Relaxed structures from a DFT study of one He atom in hydrogenated amorphous silicon carbonitride (SiCN:H) with 39% H (modelled as Si36N22C28H54)

They can include metastable forms, forms that only their symmetry keeps from distorting, and reference structures, such as a clean host or a free molecule. Many lattices were held, and may come from another functional. Learned potentials proposed many of the starting structures, and made any amorphous part.

A cell of the film with one added He (28 C, 54 H, 1 He, 22 N and 36 Si atoms), relaxed in r2SCAN+rVV10:
141
Lattice="11.5256 -0.1591 -0.205 -0.1579 11.5632 0.3042 -0.2046 0.3051 11.4798" pbc="T T T"
H 11.468 3.334 0.101
C 0.588 6.873 0.238
H 10.496 8.943 0.234
C 5.899 3.782 0.263
Si 0.416 8.751 0.312
Si 5.944 1.93 0.37
C 5.51 7.547 0.357
H 8.132 1.072 0.522
H 4.91 4.147 0.571
He 10.374 0.404 0.738
H 5.3 6.525 0.709
H 1.569 6.615 0.653
Si 10.8 5.581 0.752
H 6.641 4.251 0.919
C 11.428 3.829 1.08
N 2.204 2.052 1.545
H 10.612 3.33 1.627
N 5.685 10.325 1.58
N 1.231 9.416 1.722
Si 2.932 9.659 1.706
H 2.542 4.585 1.788
Si 5.595 8.602 1.941
N 5.626 1.442 1.978
H 8.99 6.123 1.988
H 7.846 8.36 2.069
Si 1.503 3.583 2.168
N 9.995 6.2 2.159
H 9.987 9.043 2.168
H 3.579 7.339 2.296
H 4.997 2.151 2.358
N 3.339 11.141 2.579
H 1.468 6.302 2.661
C 3.869 8.324 2.711
Si 2.471 0.857 2.82
H 7.563 5.334 2.808
N 7.09 8.321 2.755
Si 5.074 11.39 2.751
H 0.005 0.504 2.974
H 4.638 4.787 3.072
C 10.453 8.904 3.149
H 6.695 2.735 3.281
Si 0.619 9.718 3.332
H 8.277 0.94 3.411
H 9.039 3.483 3.649
Si 10.262 7.099 3.616
C 0.733 11.58 3.711
H 9.879 9.527 3.831
N 3.324 1.735 4.098
C 1.201 3.911 4.111
Si 1.478 5.802 4.055
C 6.244 2.859 4.265
Si 7.889 5.5 4.252
Si 5.244 4.414 4.381
Si 7.596 8.53 4.385
H 0.798 0.13 4.498
Si 7.622 0.125 4.472
Si 3.112 8.191 4.453
N 1.452 8.748 4.515
C 5.643 11.304 4.475
Si 5.006 1.432 4.636
C 9.032 3.951 4.651
C 8.725 7.091 4.655
N 2.856 6.472 4.864
N 8.199 10.126 4.864
Si 10.971 4.382 4.987
N 6.316 5.631 4.987
C -0.035 6.396 4.957
Si 2.542 2.973 5.163
N 6.199 8.378 5.34
H 9.043 10.136 5.43
Si 7.654 2.87 5.541
C 4.013 4.057 5.696
H 9.066 6.992 5.693
Si 5.404 9.869 5.717
N 7.759 1.125 5.949
Si 0.707 7.913 5.892
C 3.738 9.199 5.907
H 9.98 8.833 6.026
H 2.974 9.969 5.984
Si 6.031 6.875 6.16
Si 3.352 5.618 6.329
H 2.338 11.396 6.305
C 4.867 1.385 6.419
H 11.275 3.9 6.356
C 10.924 8.77 6.556
H 0.979 1.924 6.91
C 2.029 2.246 6.896
Si 3.169 0.743 6.951
Si 5.04 3.157 6.98
N 4.519 6.706 6.975
H -0.216 9.937 6.959
Si 6.438 0.689 7.054
C 6.879 3.639 7.073
H 7.017 4.718 7.105
H 7.108 6.799 7.186
N 1.859 7.769 7.25
Si 3.576 8.115 7.4
C 6.055 10.438 7.361
H 10.696 8.311 7.527
N 2.313 5.029 7.603
H 6.949 9.856 7.625
H 7.279 3.236 8.005
H 1.345 7.652 8.12
H 1.866 5.716 8.195
Si 2.537 3.446 8.3
N 4.231 3.088 8.515
N 6.33 1.299 8.693
Si 4.901 10.283 8.801
H 8.906 11.152 8.753
N 4.136 8.71 8.941
C 3.445 11.544 8.884
Si 4.628 1.527 9.172
H 9.592 1.054 9.297
C 9.016 0.127 9.403
H 0.958 8.903 9.449
H -0.16 10.247 9.621
Si 7.259 0.479 9.892
H 9.65 5.306 10.003
C 1.984 3.43 10.133
C 0.717 9.767 10.074
H 0.887 3.433 10.218
Si 2.188 10.913 10.23
C 5.991 10.557 10.304
H 2.319 4.427 10.472
H 9.344 11.061 10.463
N 1.634 0.687 10.743
H 5.868 4.423 10.714
H 8.829 6.717 10.684
H 0.436 6.894 10.654
H 2.893 7.255 10.67
Si 3.885 8.361 10.661
H 6.449 9.646 10.692
H 0.63 0.665 10.889
C 9.254 5.736 10.931
C 4.357 1.384 10.978
N 7.21 1.5 11.292
Si 2.527 2.022 11.336
H 8.433 5.088 11.259
H 6.277 7.779 11.332
C 3.268 9.964 11.408
Si 4.739 11.074 11.553

A cell of the film with one added He (28 C, 54 H, 1 He, 22 N and 36 Si atoms), relaxed in r2SCAN+rVV10:
141
Lattice="11.5256 -0.1591 -0.205 -0.1579 11.5632 0.3042 -0.2046 0.3051 11.4798" pbc="T T T"
C 0.587 6.874 0.223
H 10.508 8.95 0.23
H -0.04 3.501 0.3
C 5.902 3.79 0.263
Si 0.426 8.753 0.305
Si 5.954 1.939 0.369
C 5.524 7.553 0.351
H 8.156 1.099 0.51
H 4.907 4.149 0.563
H 1.573 6.609 0.623
H 5.315 6.531 0.703
Si 10.807 5.582 0.751
H 6.633 4.264 0.929
C 11.445 3.833 1.077
N 2.227 2.064 1.537
H 10.632 3.328 1.623
N 5.698 10.332 1.575
N 1.246 9.412 1.714
Si 2.946 9.663 1.7
H 2.557 4.599 1.779
Si 5.609 8.609 1.935
N 5.633 1.449 1.975
H 9.004 6.131 1.989
H 7.86 8.371 2.062
Si 1.522 3.593 2.161
N 10.009 6.206 2.16
H 9.988 9.054 2.176
H 3.594 7.345 2.293
H 4.998 2.154 2.351
N 3.35 11.145 2.573
H 1.478 6.312 2.655
C 3.884 8.33 2.706
N 7.104 8.329 2.748
Si 5.085 11.395 2.746
Si 2.483 0.863 2.809
H 7.576 5.339 2.803
H 0.026 0.49 2.856
H 4.652 4.792 3.066
C 10.468 8.91 3.15
H 6.707 2.74 3.275
Si 0.633 9.721 3.322
H 8.289 0.946 3.405
H 9.054 3.49 3.646
Si 10.276 7.106 3.615
C 0.73 11.59 3.666
H 9.905 9.532 3.842
Si 1.491 5.811 4.05
N 3.334 1.737 4.093
C 1.217 3.92 4.103
Si 7.902 5.506 4.248
C 6.257 2.864 4.26
H 0.729 0.179 4.44
Si 5.258 4.419 4.375
Si 3.127 8.199 4.447
Si 7.608 8.537 4.379
Si 7.635 0.131 4.466
N 1.467 8.758 4.511
C 5.655 11.309 4.47
Si 5.018 1.437 4.63
C 9.046 3.958 4.648
C 8.737 7.098 4.65
N 2.87 6.48 4.858
N 8.212 10.132 4.861
Si 10.988 4.388 4.98
N 6.329 5.637 4.981
C -0.021 6.403 4.957
Si 2.555 2.979 5.156
N 6.211 8.384 5.332
H 9.051 10.139 5.434
Si 7.667 2.876 5.536
C 4.026 4.063 5.69
H 9.076 7.002 5.688
Si 5.417 9.875 5.711
N 7.772 1.131 5.943
Si 0.721 7.923 5.887
C 3.751 9.206 5.903
H 9.989 8.831 6.03
H 2.987 9.976 5.98
Si 6.044 6.882 6.153
H 11.295 3.898 6.344
Si 3.366 5.624 6.322
H 2.347 11.403 6.298
C 4.88 1.39 6.413
C 10.941 8.79 6.546
Si 3.181 0.749 6.945
H 0.992 1.931 6.905
C 2.042 2.253 6.89
H -0.204 9.965 6.916
Si 6.452 0.695 7.048
Si 5.054 3.163 6.973
N 4.532 6.713 6.969
C 6.893 3.645 7.068
H 7.029 4.724 7.098
H 7.118 6.809 7.181
N 1.872 7.777 7.245
Si 3.59 8.122 7.395
C 6.07 10.443 7.355
H 10.734 8.357 7.534
N 2.328 5.036 7.596
H 6.964 9.863 7.62
He 9.701 5.78 7.651
H 7.292 3.243 8
H 1.358 7.655 8.115
H 1.88 5.722 8.189
Si 2.551 3.453 8.293
N 4.245 3.094 8.509
N 6.345 1.305 8.686
Si 4.916 10.289 8.796
H 8.964 11.096 8.838
N 4.151 8.716 8.936
C 3.458 11.55 8.879
H 9.579 1.095 9.24
Si 4.642 1.533 9.165
C 9.042 0.158 9.43
H 0.972 8.912 9.441
H -0.146 10.255 9.617
Si 7.273 0.49 9.891
H 9.617 5.234 10.043
C 1.999 3.437 10.125
C 0.731 9.773 10.069
H 0.902 3.44 10.212
Si 2.201 10.919 10.226
C 6.007 10.565 10.299
H 2.335 4.434 10.465
H 0.421 6.899 10.636
H 9.388 11.19 10.552
N 1.647 0.694 10.742
H 5.879 4.435 10.717
H 8.838 6.696 10.665
H 2.906 7.263 10.665
Si 3.899 8.367 10.656
H 6.465 9.655 10.689
H 0.644 0.67 10.893
C 4.372 1.39 10.972
C 9.245 5.718 10.952
N 7.221 1.511 11.29
Si 2.543 2.03 11.329
H 8.415 5.106 11.322
H 6.291 7.785 11.326
C 3.283 9.97 11.402
Si 4.753 11.081 11.548

A cell of the film with one added He (28 C, 54 H, 1 He, 22 N and 36 Si atoms), relaxed in r2SCAN+rVV10:
141
Lattice="11.5256 -0.1591 -0.205 -0.1579 11.5632 0.3042 -0.2046 0.3051 11.4798" pbc="T T T"
C 0.598 6.876 0.227
H 10.506 8.944 0.228
H -0.046 3.498 0.299
C 5.905 3.784 0.277
Si 0.425 8.754 0.304
Si 5.952 1.935 0.376
C 5.523 7.558 0.354
H 8.156 1.096 0.511
H 4.916 4.149 0.586
H 1.579 6.618 0.639
Si 10.81 5.586 0.744
H 5.321 6.532 0.7
H 6.649 4.256 0.93
C 11.44 3.834 1.073
N 2.223 2.064 1.538
H 10.624 3.334 1.621
N 5.693 10.332 1.577
N 1.242 9.415 1.714
Si 2.942 9.663 1.7
H 2.551 4.598 1.781
Si 5.605 8.61 1.938
N 5.626 1.445 1.98
H 9.003 6.126 1.982
H 7.856 8.367 2.06
Si 1.516 3.592 2.161
N 10.007 6.207 2.151
H 9.986 9.055 2.17
H 3.591 7.344 2.294
H 4.99 2.152 2.353
N 3.345 11.143 2.576
H 1.475 6.31 2.655
C 3.879 8.33 2.707
N 7.102 8.33 2.747
Si 5.079 11.392 2.75
Si 2.478 0.863 2.812
H 7.576 5.341 2.795
H 0.02 0.492 2.859
H 4.64 4.786 3.062
C 10.462 8.91 3.146
H 6.701 2.739 3.275
Si 0.628 9.723 3.322
H 8.283 0.946 3.404
H 9.049 3.488 3.642
Si 10.272 7.105 3.609
C 0.724 11.592 3.668
H 9.898 9.532 3.837
Si 1.486 5.81 4.049
N 3.329 1.736 4.095
C 1.211 3.919 4.105
Si 7.896 5.506 4.241
C 6.252 2.864 4.259
H 0.724 0.179 4.443
Si 5.25 4.417 4.371
Si 3.121 8.201 4.448
Si 7.607 8.539 4.378
Si 7.631 0.132 4.467
N 1.461 8.76 4.511
C 5.651 11.309 4.473
Si 5.013 1.437 4.631
C 9.04 3.958 4.643
C 8.733 7.097 4.647
N 2.864 6.481 4.858
N 8.209 10.134 4.861
Si 10.98 4.391 4.981
N 6.321 5.638 4.969
C -0.026 6.404 4.952
Si 2.55 2.979 5.158
N 6.206 8.387 5.327
H 9.049 10.143 5.434
Si 7.662 2.877 5.534
C 4.021 4.063 5.689
H 9.074 6.995 5.685
Si 5.414 9.877 5.712
N 7.768 1.133 5.943
Si 0.716 7.922 5.887
C 3.748 9.208 5.903
H 9.989 8.837 6.02
H 2.984 9.979 5.98
Si 6.039 6.882 6.142
H 11.283 3.907 6.349
Si 3.363 5.626 6.321
H 2.343 11.404 6.302
C 4.877 1.392 6.414
C 10.932 8.776 6.551
Si 3.178 0.75 6.947
H 0.989 1.933 6.91
C 2.039 2.255 6.893
Si 6.449 0.696 7.05
Si 5.05 3.165 6.973
N 4.53 6.715 6.963
H -0.209 9.944 6.953
C 6.888 3.649 7.065
H 7.024 4.728 7.091
H 7.124 6.805 7.157
N 1.869 7.777 7.244
Si 3.587 8.123 7.394
C 6.067 10.444 7.356
H 10.705 8.318 7.522
N 2.327 5.038 7.598
H 6.961 9.864 7.621
H 7.289 3.251 7.998
H 1.356 7.657 8.115
H 1.88 5.725 8.191
Si 2.55 3.455 8.296
N 4.244 3.097 8.51
N 6.344 1.308 8.688
Si 4.913 10.29 8.797
H 8.961 11.097 8.839
N 4.149 8.716 8.935
C 3.456 11.552 8.881
H 9.575 1.095 9.242
Si 4.641 1.535 9.167
C 9.039 0.158 9.432
He 6.207 6.2 9.402
H 0.966 8.914 9.439
H -0.15 10.259 9.619
Si 7.27 0.49 9.893
H 9.656 5.313 9.996
C 1.999 3.439 10.128
C 0.727 9.775 10.068
H 0.902 3.445 10.216
Si 2.198 10.921 10.226
C 6.003 10.566 10.3
H 2.338 4.435 10.468
H 0.444 6.898 10.643
H 9.386 11.191 10.554
N 1.645 0.695 10.742
H 5.871 4.419 10.728
H 8.835 6.722 10.683
H 2.91 7.26 10.664
Si 3.898 8.368 10.656
H 6.463 9.656 10.689
H 0.643 0.671 10.895
C 9.262 5.74 10.927
C 4.371 1.391 10.974
N 7.218 1.508 11.295
Si 2.541 2.03 11.33
H 8.443 5.09 11.255
H 6.293 7.8 11.334
C 3.28 9.97 11.402
Si 4.75 11.081 11.549

A cell of the film with one added He (28 C, 54 H, 1 He, 22 N and 36 Si atoms), relaxed in r2SCAN+rVV10:
141
Lattice="11.5256 -0.1591 -0.205 -0.1579 11.5632 0.3042 -0.2046 0.3051 11.4798" pbc="T T T"
C 0.58 6.88 0.24
H 10.504 8.96 0.244
H -0.044 3.498 0.319
C 5.897 3.797 0.282
Si 0.421 8.76 0.321
Si 5.948 1.946 0.388
C 5.522 7.56 0.367
H 8.152 1.107 0.529
H 4.906 4.158 0.588
H 1.565 6.618 0.645
H 5.316 6.536 0.717
Si 10.802 5.582 0.764
H 6.635 4.271 0.941
C 11.443 3.835 1.093
N 2.224 2.068 1.556
H 10.63 3.333 1.643
N 5.695 10.337 1.594
N 1.243 9.417 1.729
Si 2.942 9.667 1.716
H 2.556 4.601 1.801
N 5.626 1.455 1.994
H 8.999 6.09 2.022
Si 5.606 8.614 1.953
H 7.855 8.337 2.082
Si 1.519 3.596 2.18
N 10.003 6.204 2.173
H 9.988 9.053 2.183
H 3.591 7.349 2.31
H 4.989 2.158 2.369
N 3.346 11.149 2.591
H 1.476 6.315 2.672
C 3.88 8.335 2.723
Si 2.479 0.867 2.828
H 7.571 5.346 2.822
N 7.098 8.327 2.768
Si 5.081 11.399 2.765
H 0.021 0.495 2.873
H 4.646 4.8 3.084
C 10.463 8.91 3.16
H 6.701 2.746 3.292
Si 0.628 9.725 3.337
H 8.284 0.951 3.422
Si 10.271 7.107 3.627
H 9.048 3.495 3.662
C 0.724 11.594 3.683
H 9.896 9.532 3.849
N 3.329 1.741 4.112
C 1.212 3.924 4.122
Si 1.487 5.814 4.066
C 6.252 2.87 4.277
Si 7.896 5.51 4.267
Si 5.252 4.424 4.393
Si 7.606 8.541 4.397
Si 7.631 0.136 4.484
H 0.723 0.182 4.458
Si 3.123 8.205 4.464
N 1.462 8.763 4.527
C 5.652 11.314 4.488
Si 5.013 1.442 4.648
C 9.041 3.962 4.664
C 8.734 7.101 4.667
N 2.865 6.486 4.876
N 8.209 10.138 4.875
Si 10.981 4.395 4.999
N 6.323 5.642 4.998
C -0.025 6.408 4.971
Si 2.55 2.984 5.175
N 6.209 8.39 5.353
H 9.056 10.148 5.436
Si 7.662 2.881 5.553
C 4.021 4.068 5.708
H 9.077 7.003 5.705
Si 5.414 9.881 5.73
Si 0.717 7.927 5.903
C 3.749 9.211 5.919
N 7.768 1.137 5.962
H 9.987 8.842 6.046
H 2.985 9.982 5.996
Si 6.04 6.886 6.172
Si 3.361 5.63 6.341
H 2.343 11.408 6.318
C 4.875 1.396 6.431
H 11.285 3.91 6.367
C 10.936 8.784 6.568
H 0.987 1.936 6.923
C 2.037 2.258 6.909
Si 3.177 0.754 6.963
Si 5.049 3.169 6.991
N 4.528 6.718 6.987
H -0.206 9.953 6.965
Si 6.447 0.702 7.067
C 6.888 3.65 7.085
H 7.026 4.729 7.115
H 7.116 6.807 7.197
N 1.869 7.782 7.262
Si 3.586 8.127 7.412
C 6.066 10.451 7.373
H 10.718 8.328 7.542
N 2.322 5.042 7.615
H 6.961 9.872 7.637
H 7.287 3.249 8.017
H 1.354 7.662 8.131
H 1.876 5.728 8.208
Si 2.546 3.459 8.312
N 4.24 3.101 8.527
N 6.339 1.313 8.705
Si 4.913 10.296 8.815
H 8.972 11.167 8.827
C 3.454 11.556 8.898
N 4.148 8.722 8.953
Si 4.637 1.54 9.184
He 8.577 8.618 9.206
H 9.568 1.141 9.291
C 9.042 0.191 9.444
H 0.972 8.915 9.459
H -0.149 10.257 9.631
Si 7.27 0.501 9.909
H 9.643 5.305 10.02
C 1.995 3.442 10.144
C 0.728 9.777 10.085
H 0.898 3.447 10.231
Si 2.197 10.925 10.243
C 6.006 10.573 10.318
H 2.332 4.438 10.484
H 9.392 11.198 10.546
H 5.868 4.44 10.734
H 8.763 6.661 10.741
H 0.419 6.905 10.655
H 2.902 7.269 10.683
Si 3.896 8.373 10.673
H 6.463 9.664 10.71
N 1.643 0.698 10.759
H 0.64 0.676 10.908
C 4.368 1.397 10.991
C 9.245 5.701 10.963
N 7.215 1.519 11.311
Si 2.538 2.034 11.347
H 8.465 5.006 11.296
H 6.289 7.796 11.341
C 3.281 9.976 11.419
Si 4.751 11.088 11.566

A cell of the film with one added He (28 C, 54 H, 1 He, 22 N and 36 Si atoms), relaxed in r2SCAN+rVV10:
141
Lattice="11.5256 -0.1591 -0.205 -0.1579 11.5632 0.3042 -0.2046 0.3051 11.4798" pbc="T T T"
H 11.466 3.32 0.088
C 5.896 3.77 0.25
C 0.588 6.859 0.227
H 10.496 8.927 0.22
C 5.51 7.535 0.345
Si 0.416 8.737 0.3
Si 5.942 1.919 0.358
H 8.137 1.075 0.503
H 4.906 4.135 0.559
H 1.569 6.6 0.641
Si 10.799 5.567 0.74
H 5.301 6.513 0.697
He 10.154 0.061 0.917
H 6.637 4.242 0.906
C 11.427 3.815 1.067
N 2.203 2.039 1.533
H 10.611 3.316 1.615
N 5.685 10.313 1.568
N 1.231 9.404 1.709
Si 2.932 9.646 1.694
H 2.541 4.572 1.774
Si 5.595 8.59 1.929
N 5.625 1.431 1.966
H 8.99 6.102 1.98
N 9.995 6.186 2.148
H 7.846 8.351 2.057
H 9.993 9.02 2.148
Si 1.502 3.57 2.156
H 4.993 2.137 2.345
H 3.579 7.327 2.284
H 1.467 6.29 2.649
N 3.339 11.128 2.567
C 3.869 8.312 2.7
N 7.09 8.31 2.742
Si 5.074 11.377 2.739
Si 2.471 0.843 2.808
H 7.563 5.322 2.796
H 0.01 0.492 2.956
H 4.636 4.775 3.06
C 10.453 8.89 3.134
H 6.695 2.723 3.269
Si 0.619 9.705 3.32
H 8.276 0.928 3.4
H 9.039 3.47 3.639
Si 10.262 7.086 3.604
C 0.733 11.566 3.698
H 9.873 9.516 3.808
Si 1.477 5.789 4.043
N 3.324 1.722 4.086
C 1.201 3.899 4.099
Si 7.888 5.487 4.241
C 6.244 2.846 4.253
Si 5.244 4.401 4.369
Si 3.112 8.179 4.441
Si 7.596 8.518 4.373
H 0.796 0.119 4.484
Si 7.622 0.113 4.461
N 1.452 8.735 4.503
C 5.643 11.292 4.463
Si 5.005 1.42 4.624
C 9.031 3.939 4.64
C 8.725 7.079 4.643
C -0.036 6.384 4.946
N 2.855 6.46 4.852
N 8.2 10.114 4.851
Si 10.971 4.371 4.976
N 6.315 5.619 4.974
Si 2.542 2.961 5.15
N 6.199 8.366 5.328
H 9.046 10.124 5.413
Si 7.653 2.858 5.53
C 4.012 4.044 5.684
H 9.065 6.98 5.681
Si 5.403 9.857 5.705
N 7.758 1.113 5.938
Si 0.707 7.901 5.88
C 3.738 9.187 5.895
H 9.982 8.823 6.01
H 2.973 9.956 5.972
Si 6.031 6.862 6.147
H 11.275 3.887 6.345
Si 3.352 5.605 6.317
H 2.337 11.384 6.292
C 4.866 1.373 6.406
C 10.925 8.76 6.542
Si 3.168 0.731 6.939
H 0.977 1.912 6.897
C 2.028 2.233 6.884
H -0.214 9.926 6.945
Si 6.437 0.677 7.042
Si 5.039 3.144 6.968
N 4.519 6.694 6.963
C 6.878 3.626 7.062
H 7.016 4.705 7.093
H 7.107 6.786 7.174
N 1.858 7.756 7.238
C 6.055 10.425 7.348
Si 3.575 8.103 7.388
H 10.694 8.301 7.512
N 2.313 5.017 7.591
H 6.948 9.844 7.614
H 7.278 3.224 7.994
H 1.344 7.639 8.108
H 1.864 5.703 8.182
Si 2.536 3.434 8.288
N 4.229 3.076 8.503
N 6.327 1.287 8.68
H 8.904 11.137 8.744
Si 4.9 10.271 8.79
N 4.136 8.697 8.929
C 3.443 11.532 8.873
Si 4.626 1.514 9.16
H 9.582 1.054 9.265
H 0.958 8.889 9.437
H -0.16 10.233 9.609
C 8.858 11.686 9.692
Si 7.258 0.469 9.88
H 9.649 5.297 9.99
C 1.984 3.418 10.121
C 0.717 9.753 10.062
H 0.888 3.424 10.208
Si 2.187 10.9 10.218
C 5.99 10.546 10.292
H 2.323 4.414 10.46
H 9.354 11.072 10.452
H 0.437 6.88 10.642
Si 3.884 8.348 10.649
N 1.632 0.674 10.733
H 5.864 4.411 10.701
H 8.825 6.704 10.675
H 2.893 7.243 10.658
H 6.449 9.636 10.681
H 0.629 0.648 10.886
C 9.253 5.723 10.92
C 4.356 1.371 10.966
H 8.434 5.073 11.246
N 7.208 1.49 11.279
Si 2.526 2.009 11.324
H 6.277 7.767 11.319
C 3.268 9.951 11.395
Si 4.738 11.062 11.541

A cell of the film with one added He (28 C, 54 H, 1 He, 22 N and 36 Si atoms), relaxed in r2SCAN+rVV10:
141
Lattice="11.5422 -0.4428 -0.017 -0.4551 11.1188 -0.7802 -0.0184 -0.7588 11.5805" pbc="T T T"
H 0.414 0.947 -0.059
Si 1.498 5.248 0.022
Si 5.457 7.435 -0.041
Si 2.53 2.318 0.078
N 11.326 4.267 0.106
H 2.977 7.925 0.198
Si 4.744 4.526 0.258
H 4.449 0.863 0.364
H 6.055 8.664 0.549
N 5.619 3.07 0.569
H 1.506 6.558 0.733
Si 11.208 2.68 0.821
C 2.81 4.092 0.812
H 3.008 0.025 0.927
H 9.775 2.288 0.923
C 3.542 0.984 0.966
H 10.714 10.465 1
Si 7.708 5.466 1.098
C 5.792 5.931 1.064
H 8.418 7.746 1.423
H 1.377 0.025 1.85
Si 6.241 3.111 2.146
H 9.602 6.661 2.081
C 8.522 6.855 2.06
N 7.768 4.003 2.152
H 4.491 9.241 2.168
H 0.109 10.271 2.369
C 0.478 -0.004 2.459
C 0.44 3.161 2.502
Si 2.176 3.848 2.59
H 6.939 9.096 2.567
H 2.888 10.29 2.6
Si 4.047 1.33 2.724
H 9.401 1.08 2.9
N 5.883 1.594 2.915
Si 5.505 5.802 2.958
H -0.163 3.848 3.107
N 5.173 4.116 3.078
H 10.369 4.997 3.148
H 1.215 5.887 3.178
N 6.605 8.496 3.321
Si 0.125 1.569 3.413
N 3.117 2.664 3.432
Si 4.886 8.628 3.449
N 1.989 5.331 3.548
N 4.318 6.988 3.528
N 9.969 1.063 3.749
Si 7.77 7.279 3.727
N 3.568 0.075 3.773
Si 8.121 4.399 3.878
H -0.048 7.571 4.028
H 7.211 10.383 4.011
C 9.897 4.995 4.139
H 10.495 9.673 4.119
C 6.876 5.785 4.287
Si 4.304 3.391 4.434
Si 3.112 6.219 4.515
Si 6.52 1.616 4.581
H 0.847 1.626 4.698
H 10.392 4.206 4.722
N 9.009 7.679 4.839
N 4.252 9.558 4.791
Si 10.388 6.644 4.897
C 7.882 2.911 4.964
C 11.093 9.823 5.017
C 7.579 0.242 5.245
Si 9.056 1.367 5.165
H 9.057 8.591 5.267
H 0.028 9.324 5.31
Si 4.053 0.1 5.411
C 4.074 4.925 5.43
C 4.965 1.886 5.52
H 0.827 -0.173 5.561
N 2.547 7.392 5.728
Si 5.794 5.651 5.864
H 6.358 8.056 5.944
Si 3.939 8.453 6.139
H 11.177 1.631 6.22
H 1.03 4.506 6.197
H 7.234 0.097 6.277
C 5.56 7.462 6.414
H 3.001 0.169 6.454
C 10.216 1.255 6.625
H 7.885 9.704 6.566
C 11.01 6.653 6.67
Si 7.884 3.466 6.778
Si 1.326 6.857 6.931
H 10.723 7.662 7.011
Si 3.285 4.749 7.061
C 1.475 5.03 7.053
Si 10.691 -0.455 7.225
Si 5.177 2.674 7.186
C 8.728 9.872 7.242
N 9.502 3.955 7.271
C 6.296 4.333 7.268
H 7.774 2.141 7.47
H 5.719 7.557 7.492
H 4.46 10.347 7.561
N 3.624 3.198 7.705
H 8.959 8.927 7.747
C 3.734 9.526 7.651
H 2.74 9.963 7.768
Si 9.998 5.528 7.856
H 7.954 6.768 7.892
H 1.414 -0.296 7.978
Si 10.126 2.453 8.03
H 5.7 1.725 8.208
N 4.068 5.816 8.246
C 0.51 -0.029 8.544
N 8.682 6.397 8.498
N 1.816 7.342 8.544
H -0.136 10.262 8.462
N 0.258 2.865 8.63
H 3.965 8.969 8.561
Si 0.799 4.495 8.713
H 8.832 -0.543 8.791
Si 5.521 5.074 8.919
H 1.423 8.174 8.969
H 3.445 0.934 9.331
Si 3.373 3.325 9.409
C 10.903 5.04 9.361
H 6.254 7.338 9.384
Si 0.952 1.504 9.491
Si 2.928 6.332 9.45
H 8.216 2.405 9.719
C 9.31 2.362 9.706
C 2.81 1.664 9.838
C 2.15 4.677 9.892
H -0.233 6.354 9.908
C 6.356 6.391 9.942
N 4.861 3.921 10.101
H 9.623 1.448 10.225
Si 8.174 6.224 10.15
Si 10.006 3.922 10.57
H 3.846 8.235 10.711
H 8.741 7.382 10.901
C 3.687 7.171 10.958
N 8.541 4.768 11.11
He 7.465 -0.633 11.447
C 0.646 1.245 11.36
H 6.104 1.925 11.358
